Relaxed structures from a DFT study of S on As's site at the Ga core of the perfect 60° dislocation in GaAs (F-43m)

They can include metastable forms and reference structures, such as a clean host or a free molecule. Learned potentials proposed many of the starting structures, and made any amorphous part.

The defect in the dipole's cell (As287Ga288S, charge -1), relaxed in r2SCAN:
576
Lattice="18.9511 -19.7375 -0.8986 22.6495 19.7375 0.508 0 0 16.0337" pbc="T T T"
As 24.884 -0.405 -0.174
Ga 27.134 0.516 -0.19
As 23.028 -3.694 0.024
Ga 18.333 -2.883 0.005
Ga 25.339 -2.851 0.04
Ga 23.184 -6.16 0.148
As 16.097 -3.759 0.088
As 20.645 -16.857 0.202
Ga 23.024 -16.023 0.202
As 23.188 -13.556 0.234
As 25.606 -10.269 0.234
Ga 20.925 -9.448 0.223
As 20.876 -6.986 0.166
As 27.96 -6.908 0.216
Ga 16.261 -6.202 0.224
As 30.344 -3.415 0.209
Ga 16.115 -16.04 0.258
As 16.272 -13.585 0.321
Ga 25.552 -12.76 0.253
Ga 18.575 -12.742 0.262
As 18.621 -10.285 0.265
Ga 27.953 -9.427 0.277
Ga 30.303 -5.969 0.281
Ga 14.054 -9.497 0.384
As 14.005 -7.071 0.388
Ga 11.645 -3.022 0.415
As 11.138 -0.648 0.388
As 11.768 -10.312 0.508
Ga 32.91 -2.756 0.464
Ga 9.473 -6.371 0.619
As 33.639 -0.366 0.594
As 40.457 -0.439 0.637
Ga 36.003 0.423 0.632
As 7.16 -7.049 0.724
As 9.471 -3.989 0.743
As 36.457 2.861 0.828
Ga 5.172 -2.855 0.873
Ga 1.216 0.442 1.034
Ga 32.053 3.929 1.014
Ga 34.417 7.013 0.958
As 5.713 -0.438 1.069
Ga 8.137 0.331 1.066
As 8.821 2.745 1.139
As 32.093 6.327 1.058
S 29.868 3.119 1.226
Ga 29.81 10.281 1.165
Ga 11.356 3.455 1.27
As 11.313 6.007 1.256
Ga 13.648 6.931 1.334
Ga 27.541 7.101 1.256
As 13.654 9.453 1.282
As 27.512 9.515 1.265
Ga 16.001 10.273 1.35
As 16.065 12.758 1.347
Ga 25.329 13.592 1.34
As 18.402 6.152 1.417
As 25.305 6.185 1.368
Ga 20.709 6.982 1.415
As 20.667 9.443 1.38
Ga 22.971 10.282 1.356
As 23.026 12.739 1.378
Ga 18.426 13.555 1.389
As 18.635 16.016 1.44
As 25.505 16.044 1.415
As 16.251 2.835 1.472
As 23.208 2.86 1.529
Ga 18.555 3.686 1.506
Ga 25.448 3.736 1.457
Ga 21.007 16.864 1.453
As 14.444 -0.545 1.551
Ga 16.673 0.385 1.678
As 21.355 -0.441 1.761
Ga 23.612 0.419 1.759
As 28.37 -0.275 1.893
As 19.516 -3.718 2.03
Ga 21.793 -2.882 1.996
As 26.615 -3.634 2.085
Ga 14.931 -2.932 2.074
Ga 28.954 -2.708 2.145
As 17.199 -16.884 2.248
Ga 19.532 -16.023 2.215
Ga 22.036 -12.731 2.239
As 22.091 -10.265 2.229
Ga 24.422 -9.444 2.228
As 17.416 -7.018 2.228
As 24.392 -6.968 2.167
Ga 19.694 -6.173 2.162
Ga 26.72 -6.114 2.197
As 19.706 -13.564 2.258
Ga 15.169 -12.739 2.339
As 29.117 -10.309 2.3
Ga 17.475 -9.464 2.274
As 31.473 -6.869 2.318
As 15.191 -10.303 2.372
Ga 12.867 -6.272 2.41
Ga 33.857 -6.118 2.446
As 12.75 -3.859 2.398
Ga 10.632 -9.529 2.536
As 34.033 -3.64 2.486
Ga 36.47 -2.863 2.548
As 10.611 -7.13 2.595
As 37.032 -0.442 2.644
Ga 32.711 0.66 2.577
Ga 39.388 0.414 2.651
Ga 6.073 -6.207 2.753
Ga 8.462 -3.095 2.79
Ga 35.413 3.776 2.842
As 6.16 -3.775 2.852
As 35.528 6.199 2.937
As 2.281 -0.413 3.038
Ga 30.399 0.432 3.007
As 33.121 3.047 2.959
As 9.051 -0.727 3.093
Ga 4.655 0.438 3.072
As 5.204 2.867 3.104
Ga 7.652 3.624 3.138
Ga 30.979 7.109 3.091
As 30.958 9.511 3.144
Ga 28.768 3.91 3.211
As 7.758 6.116 3.163
As 28.699 6.315 3.222
Ga 10.137 6.898 3.238
As 12.667 2.706 3.313
Ga 12.485 10.336 3.265
Ga 26.386 10.313 3.289
As 26.422 12.748 3.33
Ga 13.147 0.234 3.433
As 26.613 2.868 3.432
Ga 14.987 3.638 3.433
As 14.876 6.125 3.362
As 21.878 6.158 3.425
Ga 17.205 6.967 3.407
Ga 24.157 7.006 3.375
As 17.178 9.444 3.365
As 24.108 9.457 3.353
Ga 19.507 10.264 3.384
As 19.572 12.729 3.394
Ga 21.9 13.565 3.392
Ga 24.436 16.892 3.435
As 19.763 2.856 3.537
Ga 22.038 3.701 3.516
As 22.102 16.023 3.452
As 17.895 -0.447 3.73
Ga 20.156 0.408 3.729
As 24.759 -0.44 3.814
Ga 27.001 0.409 3.791
As 23.004 -3.716 4.03
Ga 18.333 -2.883 4.013
Ga 25.307 -2.868 4.041
As 16.097 -3.758 4.097
As 20.643 -16.858 4.212
Ga 23.022 -16.023 4.212
As 23.187 -13.556 4.243
As 25.606 -10.268 4.242
Ga 20.919 -9.456 4.231
As 20.866 -6.997 4.174
As 27.961 -6.903 4.224
Ga 16.262 -6.2 4.232
Ga 23.173 -6.176 4.155
As 30.352 -3.384 4.211
Ga 16.096 -16.043 4.26
As 16.266 -13.589 4.327
Ga 25.551 -12.759 4.261
Ga 18.569 -12.746 4.269
As 18.615 -10.291 4.273
Ga 27.953 -9.422 4.284
Ga 30.302 -5.944 4.29
Ga 14.06 -9.49 4.392
As 14.007 -7.067 4.397
Ga 11.645 -3.024 4.422
As 11.14 -0.649 4.394
As 11.776 -10.301 4.516
Ga 32.936 -2.68 4.478
Ga 9.472 -6.375 4.627
As 7.159 -7.054 4.731
As 40.445 -0.436 4.659
As 33.617 -0.29 4.651
Ga 35.972 0.417 4.662
As 9.471 -3.991 4.75
As 36.438 2.857 4.82
Ga 5.172 -2.855 4.882
Ga 1.208 0.441 5.048
Ga 32.1 3.938 5.019
Ga 34.427 7.029 4.963
As 5.714 -0.439 5.078
Ga 8.138 0.331 5.074
As 8.822 2.746 5.147
As 32.116 6.334 5.062
As 29.861 3.112 5.197
Ga 29.809 10.275 5.173
Ga 11.358 3.455 5.279
As 11.314 6.007 5.264
Ga 13.65 6.93 5.342
Ga 27.555 7.066 5.261
As 13.655 9.452 5.289
As 27.518 9.489 5.269
Ga 25.462 3.729 5.424
As 18.403 6.151 5.426
As 25.307 6.179 5.371
Ga 20.71 6.981 5.423
As 20.667 9.443 5.389
Ga 16.002 10.276 5.359
Ga 22.971 10.281 5.365
As 23.027 12.738 5.387
As 16.064 12.762 5.358
Ga 18.424 13.559 5.401
Ga 25.33 13.592 5.35
As 25.505 16.043 5.425
Ga 30.268 0.702 5.462
As 16.251 2.835 5.482
As 23.216 2.859 5.532
Ga 18.555 3.685 5.516
As 18.627 16.022 5.455
Ga 21.001 16.865 5.466
As 14.445 -0.545 5.559
Ga 16.673 0.385 5.687
As 21.342 -0.444 5.783
Ga 23.595 0.416 5.783
As 28.17 -0.345 5.888
As 19.512 -3.721 6.04
Ga 21.788 -2.885 6.005
As 26.591 -3.66 6.085
Ga 14.931 -2.932 6.083
Ga 28.92 -2.718 6.13
Ga 19.522 -16.025 6.222
Ga 22.031 -12.736 6.247
As 22.085 -10.272 6.238
Ga 24.416 -9.454 6.236
As 17.413 -7.021 6.237
As 24.38 -6.982 6.175
Ga 19.691 -6.176 6.171
Ga 26.704 -6.131 6.202
As 17.186 -16.883 6.252
As 19.701 -13.567 6.266
Ga 15.161 -12.745 6.346
As 29.116 -10.31 6.306
Ga 17.473 -9.468 6.283
As 31.474 -6.872 6.319
As 15.189 -10.308 6.379
Ga 12.867 -6.272 6.418
As 12.749 -3.858 6.406
Ga 10.632 -9.529 6.544
Ga 33.854 -6.108 6.455
As 34.021 -3.628 6.498
As 10.61 -7.13 6.603
Ga 36.457 -2.858 6.566
Ga 32.409 0.67 6.623
As 37.005 -0.434 6.674
Ga 39.37 0.416 6.676
Ga 6.074 -6.21 6.76
Ga 8.464 -3.096 6.797
Ga 35.412 3.756 6.849
As 6.162 -3.777 6.859
As 35.521 6.186 6.941
As 2.28 -0.413 7.048
As 33.13 3.016 6.97
As 9.055 -0.728 7.1
Ga 4.655 0.438 7.08
As 5.203 2.867 7.113
Ga 7.651 3.624 7.146
Ga 30.981 7.101 7.092
Ga 28.74 3.9 7.209
As 7.758 6.116 7.171
Ga 10.137 6.898 7.246
As 30.959 9.506 7.152
As 12.669 2.707 7.323
As 28.699 6.312 7.255
Ga 12.485 10.335 7.27
Ga 26.393 10.301 7.291
As 26.426 12.739 7.334
Ga 13.149 0.235 7.442
Ga 14.99 3.638 7.443
As 14.877 6.125 7.371
As 21.88 6.158 7.434
Ga 17.206 6.967 7.415
Ga 24.161 7.001 7.38
As 17.179 9.444 7.373
As 24.112 9.452 7.36
Ga 19.508 10.263 7.393
As 19.572 12.728 7.403
Ga 21.901 13.564 7.4
Ga 24.436 16.892 7.444
As 19.768 2.857 7.546
As 26.576 2.913 7.463
Ga 22.046 3.701 7.521
As 22.102 16.022 7.46
As 17.889 -0.448 7.743
Ga 20.147 0.408 7.746
As 24.776 -0.431 7.841
Ga 26.993 0.495 7.801
As 23.007 -3.712 8.04
Ga 18.332 -2.883 8.023
Ga 25.311 -2.865 8.044
As 16.096 -3.758 8.106
As 20.637 -16.857 8.22
Ga 23.018 -16.024 8.22
Ga 20.919 -9.456 8.24
As 20.866 -6.996 8.184
As 27.955 -6.915 8.228
Ga 16.263 -6.199 8.241
Ga 23.173 -6.174 8.163
As 30.329 -3.421 8.2
Ga 16.099 -16.045 8.271
As 16.263 -13.59 8.336
As 23.184 -13.558 8.251
Ga 25.549 -12.763 8.27
Ga 18.567 -12.747 8.277
As 18.615 -10.291 8.282
As 25.603 -10.273 8.25
Ga 27.95 -9.431 8.292
Ga 30.296 -5.97 8.291
Ga 14.062 -9.489 8.399
As 14.008 -7.066 8.405
Ga 11.647 -3.024 8.431
As 11.142 -0.649 8.403
As 11.779 -10.299 8.523
Ga 32.876 -2.714 8.488
Ga 9.473 -6.373 8.635
As 33.458 -0.288 8.628
As 7.161 -7.053 8.74
As 40.446 -0.438 8.669
Ga 35.879 0.433 8.658
As 9.472 -3.99 8.759
As 36.437 2.859 8.835
Ga 5.174 -2.856 8.888
Ga 32.126 3.949 9
Ga 34.433 7.03 8.966
As 5.718 -0.44 9.084
Ga 8.14 0.33 9.081
Ga 1.209 0.442 9.058
As 32.123 6.342 9.069
As 8.823 2.745 9.155
As 29.879 3.135 9.207
Ga 29.812 10.275 9.179
Ga 11.357 3.455 9.286
As 11.313 6.007 9.271
Ga 13.649 6.93 9.349
Ga 27.554 7.08 9.274
As 13.655 9.451 9.295
As 27.518 9.499 9.286
As 18.406 6.15 9.435
As 25.306 6.19 9.388
Ga 20.713 6.979 9.433
As 20.67 9.44 9.397
Ga 16.001 10.276 9.366
Ga 22.975 10.278 9.372
As 23.029 12.735 9.394
As 16.064 12.762 9.362
Ga 18.425 13.558 9.408
Ga 25.333 13.587 9.355
As 25.508 16.039 9.43
As 16.257 2.836 9.493
Ga 18.564 3.685 9.528
Ga 25.44 3.745 9.456
As 18.628 16.02 9.462
Ga 21.001 16.864 9.474
As 14.446 -0.544 9.571
As 23.205 2.86 9.552
Ga 16.674 0.386 9.701
As 21.342 -0.444 9.799
As 28.256 -0.358 9.828
Ga 23.593 0.417 9.795
As 19.514 -3.72 10.05
Ga 21.79 -2.884 10.016
Ga 30.258 0.902 10.026
As 26.601 -3.653 10.091
Ga 14.932 -2.931 10.093
Ga 28.95 -2.765 10.143
Ga 19.521 -16.025 10.232
As 22.087 -10.269 10.246
Ga 24.418 -9.451 10.244
As 17.415 -7.018 10.246
As 24.385 -6.976 10.183
Ga 19.693 -6.174 10.18
Ga 26.713 -6.131 10.208
As 17.182 -16.884 10.266
As 19.7 -13.566 10.275
Ga 22.031 -12.735 10.256
As 29.116 -10.313 10.315
Ga 17.476 -9.465 10.292
As 31.474 -6.879 10.324
Ga 15.169 -12.738 10.356
As 15.192 -10.303 10.388
Ga 12.869 -6.27 10.427
As 12.751 -3.857 10.415
Ga 33.854 -6.115 10.459
As 34.018 -3.633 10.494
Ga 10.636 -9.527 10.551
As 10.612 -7.128 10.612
Ga 36.453 -2.859 10.567
As 36.966 -0.428 10.655
Ga 39.35 0.417 10.669
Ga 32.565 0.706 10.719
Ga 6.074 -6.208 10.768
Ga 8.464 -3.095 10.806
As 6.162 -3.776 10.867
Ga 35.44 3.775 10.865
As 2.29 -0.416 11.05
As 33.151 3.068 10.983
As 35.528 6.201 10.951
As 9.053 -0.727 11.109
Ga 4.661 0.437 11.086
As 5.204 2.867 11.119
Ga 30.992 7.106 11.1
Ga 7.652 3.623 11.153
As 7.758 6.115 11.18
As 30.962 9.51 11.16
As 12.667 2.707 11.33
Ga 28.763 3.908 11.251
As 28.71 6.316 11.263
Ga 10.137 6.896 11.254
Ga 12.485 10.329 11.278
Ga 26.391 10.309 11.304
As 26.425 12.744 11.346
Ga 14.988 3.639 11.45
As 14.876 6.125 11.378
As 21.882 6.158 11.447
Ga 17.205 6.966 11.422
Ga 24.159 7.007 11.394
As 17.179 9.442 11.378
As 24.111 9.456 11.373
Ga 19.508 10.261 11.399
As 19.575 12.726 11.408
Ga 21.903 13.562 11.406
Ga 24.439 16.89 11.448
Ga 13.145 0.235 11.45
As 26.598 2.914 11.47
Ga 22.055 3.702 11.547
As 22.106 16.019 11.465
As 19.776 2.859 11.565
As 17.897 -0.444 11.757
As 24.824 -0.43 11.833
Ga 20.158 0.411 11.764
Ga 27.048 0.498 11.785
As 23.016 -3.706 12.049
Ga 18.335 -2.88 12.033
As 16.099 -3.756 12.115
Ga 25.325 -2.868 12.057
As 20.643 -16.858 12.225
Ga 23.022 -16.024 12.226
Ga 20.922 -9.453 12.249
As 20.871 -6.992 12.192
As 27.957 -6.914 12.238
Ga 23.178 -6.169 12.172
As 30.34 -3.43 12.219
Ga 16.1 -16.042 12.288
As 16.265 -13.587 12.347
As 23.186 -13.556 12.259
Ga 25.551 -12.762 12.278
Ga 18.57 -12.744 12.288
As 18.617 -10.288 12.291
As 25.604 -10.271 12.259
Ga 27.951 -9.431 12.3
Ga 16.264 -6.197 12.25
Ga 30.302 -5.983 12.301
Ga 14.064 -9.487 12.408
As 14.009 -7.064 12.414
Ga 11.646 -3.023 12.44
As 11.139 -0.649 12.412
As 11.78 -10.296 12.533
Ga 32.89 -2.741 12.496
Ga 9.474 -6.373 12.644
As 7.161 -7.05 12.748
As 40.451 -0.439 12.654
As 33.522 -0.322 12.684
Ga 35.928 0.436 12.682
As 9.471 -3.989 12.768
Ga 5.174 -2.855 12.897
As 36.434 2.866 12.86
Ga 32.124 3.953 13.027
Ga 34.436 7.034 12.979
As 5.718 -0.439 13.093
Ga 8.14 0.331 13.091
Ga 1.214 0.441 13.054
As 32.124 6.347 13.082
As 8.822 2.746 13.163
Ga 29.812 10.279 13.186
As 29.886 3.123 13.272
Ga 11.356 3.455 13.295
As 11.313 6.006 13.28
Ga 27.556 7.078 13.279
As 13.654 9.45 13.305
As 27.519 9.499 13.293
As 18.402 6.152 13.442
As 25.313 6.187 13.397
Ga 13.649 6.929 13.358
Ga 20.708 6.982 13.441
As 20.667 9.443 13.405
Ga 16.002 10.271 13.372
Ga 22.971 10.281 13.381
As 23.028 12.738 13.403
As 16.066 12.756 13.366
Ga 18.427 13.554 13.412
Ga 25.33 13.594 13.363
As 25.508 16.044 13.439
As 16.25 2.836 13.499
Ga 18.554 3.687 13.534
Ga 25.488 3.742 13.487
As 18.632 16.017 13.46
Ga 21.005 16.862 13.476
As 14.441 -0.544 13.577
As 23.243 2.863 13.571
Ga 16.668 0.387 13.707
As 21.383 -0.432 13.805
As 28.28 -0.359 13.842
Ga 23.651 0.422 13.81
Ga 21.8 -2.876 14.026
As 19.523 -3.713 14.058
As 26.61 -3.65 14.106
Ga 14.931 -2.931 14.101
Ga 30.292 0.875 14.089
Ga 19.532 -16.023 14.239
As 24.389 -6.972 14.193
Ga 19.697 -6.169 14.189
Ga 26.717 -6.128 14.22
Ga 28.963 -2.768 14.165
As 17.199 -16.883 14.272
As 19.706 -13.564 14.283
Ga 22.036 -12.732 14.264
As 22.09 -10.266 14.255
As 29.116 -10.311 14.325
Ga 17.477 -9.463 14.301
Ga 24.421 -9.448 14.253
As 17.418 -7.016 14.254
As 31.475 -6.879 14.339
Ga 15.17 -12.738 14.368
As 15.192 -10.302 14.398
Ga 12.87 -6.268 14.436
As 12.75 -3.856 14.424
Ga 33.859 -6.129 14.464
As 34.033 -3.653 14.499
Ga 10.639 -9.522 14.561
As 10.613 -7.124 14.621
Ga 36.47 -2.869 14.572
As 37.033 -0.444 14.65
Ga 39.393 0.416 14.667
Ga 32.604 0.694 14.743
Ga 6.073 -6.207 14.777
Ga 8.463 -3.094 14.815
As 6.161 -3.775 14.877
Ga 35.429 3.779 14.895
As 33.13 3.066 15.013
As 35.526 6.202 14.965
As 9.052 -0.727 15.118
As 2.283 -0.413 15.056
Ga 4.657 0.438 15.094
As 5.204 2.867 15.127
Ga 30.996 7.127 15.108
Ga 7.652 3.623 15.162
As 7.758 6.116 15.188
As 30.965 9.525 15.17
As 12.666 2.707 15.339
Ga 28.811 3.953 15.335
As 28.715 6.349 15.28
Ga 10.137 6.897 15.263
Ga 12.485 10.329 15.289
Ga 26.386 10.315 15.307
As 14.875 6.126 15.388
Ga 17.204 6.967 15.431
Ga 24.157 7.006 15.402
As 17.177 9.444 15.388
As 24.109 9.456 15.379
Ga 19.507 10.263 15.408
As 19.573 12.728 15.416
As 26.423 12.749 15.352
Ga 21.901 13.565 15.415
Ga 13.145 0.235 15.459
As 26.653 2.927 15.516
Ga 14.986 3.639 15.458
Ga 22.044 3.702 15.543
As 21.878 6.159 15.45
As 22.104 16.022 15.473
Ga 24.438 16.892 15.458
As 19.767 2.858 15.562
As 17.894 -0.447 15.754
Ga 20.154 0.409 15.755
